Relaxed structures from a DFT study of these cases, among others:
- an antiparallel bilayer of HfS2 on ZrS2 in AbC AcB stacking; sites lettered from the bottom, anions in capitals, strained to a common lattice
- an antiparallel bilayer of HfS2 on ZrS2 in AbC BaC stacking; sites lettered from the bottom, anions in capitals, strained to a common lattice
- an antiparallel bilayer of HfS2 on ZrS2 midway between AbC AcB and AbC BaC stacking; sites lettered from the bottom, anions in capitals, strained to a common lattice
- an antiparallel bilayer of HfS2 on ZrS2 in AbC CbA stacking; sites lettered from the bottom, anions in capitals, strained to a common lattice
- an antiparallel bilayer of HfS2 on ZrS2 sliding from AbC AcB to AbC BaC stacking; sites lettered from the bottom, anions in capitals, strained to a common lattice
- an antiparallel bilayer of HfS2 on ZrS2 with its upper layer shifted 1/6 of the cell's long diagonal from AbC CbA stacking; sites lettered from the bottom, anions in capitals, strained to a common lattice
- an antiparallel bilayer of HfS2 on ZrS2 with its upper layer shifted 5/12 of the cell's long diagonal from AbC CbA stacking; sites lettered from the bottom, anions in capitals, strained to a common lattice
- an antiparallel bilayer of HfS2 on ZrS2 with its upper layer shifted 7/12 of the cell's long diagonal from AbC CbA stacking; sites lettered from the bottom, anions in capitals, strained to a common lattice

They can include metastable forms, forms that only their symmetry keeps from distorting, and reference structures, such as a clean host or a free molecule. Many lattices were held, and may come from another functional.

A free-standing sheet (1 Hf, 4 S and 1 Zr atoms), relaxed in r2SCAN+rVV10:
6
Lattice="3.1618 -1.8255 0 3.1618 1.8255 0 0 0 23" pbc="T T F"
S 0 0 6.832
Zr 2.108 0 8.286
S 4.216 0 9.739
S 4.216 0 13.314
Hf 2.108 0 14.741
S 0 0 16.168

A free-standing sheet (1 Hf, 4 S and 1 Zr atoms), relaxed in r2SCAN+rVV10 with the layers' lateral shift held:
6
Lattice="3.1618 -1.8255 0 3.1618 1.8255 0 0 0 23" pbc="T T F"
S 0.001 0 6.942
Zr 2.11 0 8.396
S 4.213 0 9.85
S 5.273 0 13.204
Hf 3.159 0 14.631
S 1.053 0 16.058

A free-standing sheet (1 Hf, 4 S and 1 Zr atoms), relaxed in r2SCAN+rVV10:
6
Lattice="3.1618 -1.8255 0 3.1618 1.8255 0 0 0 23" pbc="T T F"
S 0 0 7.081
Zr 2.108 0 8.535
S 4.216 0 9.99
S 0 0 13.064
Hf 4.216 0 14.491
S 2.108 0 15.919

A free-standing sheet (1 Hf, 4 S and 1 Zr atoms), relaxed in r2SCAN+rVV10 with the layers' lateral shift held:
6
Lattice="3.1618 -1.8255 0 3.1618 1.8255 0 0 0 23" pbc="T T F"
S 6.323 0 7.057
Zr 2.107 0 8.512
S 4.217 0 9.966
S 0.526 0 13.088
Hf 4.744 0 14.515
S 2.635 0 15.942

A free-standing sheet (1 Hf, 4 S and 1 Zr atoms), relaxed in r2SCAN+rVV10 with the layers' lateral shift held:
6
Lattice="3.1618 -1.8255 0 3.1618 1.8255 0 0 0 23" pbc="T T F"
S 0 0 7.037
Zr 2.108 0 8.491
S 4.215 0 9.945
S 1.054 0 13.108
Hf 5.27 0 14.536
S 3.162 0 15.963

A free-standing sheet (1 Hf, 4 S and 1 Zr atoms), relaxed in r2SCAN+rVV10 with the layers' lateral shift held:
6
Lattice="3.1618 -1.8255 0 3.1618 1.8255 0 0 0 23" pbc="T T F"
S 0 0 7.053
Zr 2.109 0 8.508
S 4.214 0 9.962
S 1.582 0 13.092
Hf 5.796 0 14.519
S 3.688 0 15.946

A free-standing sheet (1 Hf, 4 S and 1 Zr atoms), relaxed in r2SCAN+rVV10:
6
Lattice="3.1618 -1.8255 0 3.1618 1.8255 0 0 0 23" pbc="T T F"
S 0 0 7.075
Zr 2.108 0 8.529
S 4.216 0 9.984
S 2.108 0 13.07
Hf 0 0 14.497
S 4.216 0 15.925

A free-standing sheet (1 Hf, 4 S and 1 Zr atoms), relaxed in r2SCAN+rVV10 with the layers' lateral shift held:
6
Lattice="3.1618 -1.8255 0 3.1618 1.8255 0 0 0 23" pbc="T T F"
S 0 0 6.941
Zr 2.105 0 8.395
S 4.219 0 9.849
S 3.159 0 13.204
Hf 1.056 0 14.631
S 5.27 0 16.059

A free-standing sheet (1 Hf, 4 S and 1 Zr atoms), relaxed in rev-vdW-DF2:
6
Lattice="3.15 -1.8186 0 3.15 1.8186 0 0 0 24" pbc="T T F"
S 0 0 7.354
Zr 2.1 0 8.821
S 4.2 0 10.287
S 4.2 0 13.756
Hf 2.1 0 15.201
S 0 0 16.646

A free-standing sheet (1 Hf, 4 S and 1 Zr atoms), relaxed in rev-vdW-DF2 with the layers' lateral shift held:
6
Lattice="3.15 -1.8186 0 3.15 1.8186 0 0 0 24" pbc="T T F"
S 0 0 7.455
Zr 2.103 0 8.922
S 4.197 0 10.389
S 5.254 0 13.655
Hf 3.147 0 15.1
S 1.05 0 16.545

A free-standing sheet (1 Hf, 4 S and 1 Zr atoms), relaxed in rev-vdW-DF2:
6
Lattice="3.15 -1.8186 0 3.15 1.8186 0 0 0 24" pbc="T T F"
S 0 0 7.588
Zr 2.1 0 9.055
S 4.2 0 10.523
S 0 0 13.521
Hf 4.2 0 14.967
S 2.1 0 16.411

A free-standing sheet (1 Hf, 4 S and 1 Zr atoms), relaxed in rev-vdW-DF2 with the layers' lateral shift held:
6
Lattice="3.15 -1.8186 0 3.15 1.8186 0 0 0 24" pbc="T T F"
S -0.001 0 7.564
Zr 2.1 0 9.031
S 4.201 0 10.499
S 0.523 0 13.545
Hf 4.727 0 14.991
S 2.625 0 16.435

A free-standing sheet (1 Hf, 4 S and 1 Zr atoms), relaxed in rev-vdW-DF2 with the layers' lateral shift held:
6
Lattice="3.15 -1.8186 0 3.15 1.8186 0 0 0 24" pbc="T T F"
S 0 0 7.543
Zr 2.101 0 9.01
S 4.2 0 10.478
S 1.049 0 13.566
Hf 5.251 0 15.011
S 3.15 0 16.456

A free-standing sheet (1 Hf, 4 S and 1 Zr atoms), relaxed in rev-vdW-DF2 with the layers' lateral shift held:
6
Lattice="3.15 -1.8186 0 3.15 1.8186 0 0 0 24" pbc="T T F"
S 0 0 7.56
Zr 2.102 0 9.026
S 4.198 0 10.495
S 1.576 0 13.549
Hf 5.775 0 14.995
S 3.674 0 16.44

A free-standing sheet (1 Hf, 4 S and 1 Zr atoms), relaxed in rev-vdW-DF2:
6
Lattice="3.15 -1.8186 0 3.15 1.8186 0 0 0 24" pbc="T T F"
S 0 0 7.582
Zr 2.1 0 9.049
S 4.2 0 10.517
S 2.1 0 13.527
Hf 0 0 14.973
S 4.2 0 16.418

A free-standing sheet (1 Hf, 4 S and 1 Zr atoms), relaxed in rev-vdW-DF2 with the layers' lateral shift held:
6
Lattice="3.15 -1.8186 0 3.15 1.8186 0 0 0 24" pbc="T T F"
S 0 0 7.453
Zr 2.097 0 8.921
S 4.204 0 10.388
S 3.147 0 13.656
Hf 1.053 0 15.101
S 5.25 0 16.546

A free-standing sheet (1 Hf, 4 S and 1 Zr atoms), relaxed in optB86b-vdW:
6
Lattice="3.146 -1.8163 0 3.146 1.8163 0 0 0 24" pbc="T T F"
S 0 0 7.348
Zr 2.097 0 8.817
S 4.195 0 10.286
S 4.195 0 13.758
Hf 2.097 0 15.204
S 0 0 16.652

A free-standing sheet (1 Hf, 4 S and 1 Zr atoms), relaxed in optB86b-vdW with the layers' lateral shift held:
6
Lattice="3.146 -1.8163 0 3.146 1.8163 0 0 0 24" pbc="T T F"
S 0.001 0 7.448
Zr 2.1 0 8.917
S 4.191 0 10.387
S 5.247 0 13.658
Hf 3.143 0 15.104
S 1.048 0 16.551

A free-standing sheet (1 Hf, 4 S and 1 Zr atoms), relaxed in optB86b-vdW:
6
Lattice="3.146 -1.8163 0 3.146 1.8163 0 0 0 24" pbc="T T F"
S 0 0 7.58
Zr 2.097 0 9.05
S 4.195 0 10.52
S 0 0 13.525
Hf 4.195 0 14.972
S 2.097 0 16.419

A free-standing sheet (1 Hf, 4 S and 1 Zr atoms), relaxed in optB86b-vdW with the layers' lateral shift held:
6
Lattice="3.146 -1.8163 0 3.146 1.8163 0 0 0 24" pbc="T T F"
S -0.001 0 7.556
Zr 2.097 0 9.025
S 4.195 0 10.495
S 0.523 0 13.549
Hf 4.721 0 14.997
S 2.622 0 16.444

A free-standing sheet (1 Hf, 4 S and 1 Zr atoms), relaxed in optB86b-vdW with the layers' lateral shift held:
6
Lattice="3.146 -1.8163 0 3.146 1.8163 0 0 0 24" pbc="T T F"
S 0 0 7.536
Zr 2.098 0 9.005
S 4.194 0 10.476
S 1.048 0 13.569
Hf 5.244 0 15.016
S 3.146 0 16.463

A free-standing sheet (1 Hf, 4 S and 1 Zr atoms), relaxed in optB86b-vdW with the layers' lateral shift held:
6
Lattice="3.146 -1.8163 0 3.146 1.8163 0 0 0 24" pbc="T T F"
S 0 0 7.552
Zr 2.099 0 9.02
S 4.193 0 10.491
S 1.574 0 13.554
Hf 5.768 0 15.001
S 3.67 0 16.448

A free-standing sheet (1 Hf, 4 S and 1 Zr atoms), relaxed in optB86b-vdW:
6
Lattice="3.146 -1.8163 0 3.146 1.8163 0 0 0 24" pbc="T T F"
S 0 0 7.575
Zr 2.097 0 9.043
S 4.195 0 10.513
S 2.097 0 13.531
Hf 0 0 14.978
S 4.195 0 16.425

A free-standing sheet (1 Hf, 4 S and 1 Zr atoms), relaxed in optB86b-vdW with the layers' lateral shift held:
6
Lattice="3.146 -1.8163 0 3.146 1.8163 0 0 0 24" pbc="T T F"
S 0 0 7.447
Zr 2.094 0 8.916
S 4.198 0 10.385
S 3.143 0 13.659
Hf 1.051 0 15.106
S 5.244 0 16.553

A free-standing sheet (1 Hf, 4 S and 1 Zr atoms), relaxed in LDA:
6
Lattice="3.1046 -1.7924 0 3.1046 1.7924 0 0 0 23" pbc="T T F"
S 0 0 6.942
Zr 2.07 0 8.398
S 4.139 0 9.854
S 4.139 0 13.191
Hf 2.07 0 14.625
S 0 0 16.058

A free-standing sheet (1 Hf, 4 S and 1 Zr atoms), relaxed in LDA with the layers' lateral shift held:
6
Lattice="3.1046 -1.7924 0 3.1046 1.7924 0 0 0 23" pbc="T T F"
S 0 0 7.041
Zr 2.072 0 8.497
S 4.138 0 9.954
S 5.177 0 13.091
Hf 3.102 0 14.525
S 1.035 0 15.958

A free-standing sheet (1 Hf, 4 S and 1 Zr atoms), relaxed in LDA:
6
Lattice="3.1046 -1.7924 0 3.1046 1.7924 0 0 0 23" pbc="T T F"
S 0 0 7.177
Zr 2.07 0 8.632
S 4.139 0 10.092
S 0 0 12.953
Hf 4.139 0 14.39
S 2.07 0 15.822

A free-standing sheet (1 Hf, 4 S and 1 Zr atoms), relaxed in LDA with the layers' lateral shift held:
6
Lattice="3.1046 -1.7924 0 3.1046 1.7924 0 0 0 23" pbc="T T F"
S -0.001 0 7.153
Zr 2.07 0 8.609
S 4.14 0 10.068
S 0.516 0 12.977
Hf 4.659 0 14.413
S 2.587 0 15.846

A free-standing sheet (1 Hf, 4 S and 1 Zr atoms), relaxed in LDA with the layers' lateral shift held:
6
Lattice="3.1046 -1.7924 0 3.1046 1.7924 0 0 0 23" pbc="T T F"
S -0.001 0 7.132
Zr 2.071 0 8.587
S 4.139 0 10.046
S 1.034 0 12.999
Hf 5.176 0 14.435
S 3.104 0 15.868

A free-standing sheet (1 Hf, 4 S and 1 Zr atoms), relaxed in LDA with the layers' lateral shift held:
6
Lattice="3.1046 -1.7924 0 3.1046 1.7924 0 0 0 23" pbc="T T F"
S 0 0 7.147
Zr 2.072 0 8.602
S 4.138 0 10.061
S 1.552 0 12.984
Hf 5.692 0 14.42
S 3.621 0 15.853

A free-standing sheet (1 Hf, 4 S and 1 Zr atoms), relaxed in LDA:
6
Lattice="3.1046 -1.7924 0 3.1046 1.7924 0 0 0 23" pbc="T T F"
S 0 0 7.168
Zr 2.07 0 8.623
S 4.139 0 10.082
S 2.07 0 12.962
Hf 0 0 14.399
S 4.139 0 15.832

A free-standing sheet (1 Hf, 4 S and 1 Zr atoms), relaxed in LDA with the layers' lateral shift held:
6
Lattice="3.1046 -1.7924 0 3.1046 1.7924 0 0 0 23" pbc="T T F"
S 0.001 0 7.039
Zr 2.067 0 8.495
S 4.142 0 9.952
S 3.103 0 13.093
Hf 1.037 0 14.528
S 5.174 0 15.961

A free-standing sheet (1 Hf, 4 S and 1 Zr atoms), relaxed in r2SCAN+rVV10 with the layers' lateral shift held:
6
Lattice="3.1618 -1.8255 0 3.1618 1.8255 0 0 0 23" pbc="T T F"
S 3.162 1.824 6.999
Zr 2.108 -0.002 8.453
S 4.215 0.003 9.907
S 1.054 0.453 13.146
Hf 5.27 0.458 14.573
S 3.162 0.458 16.001
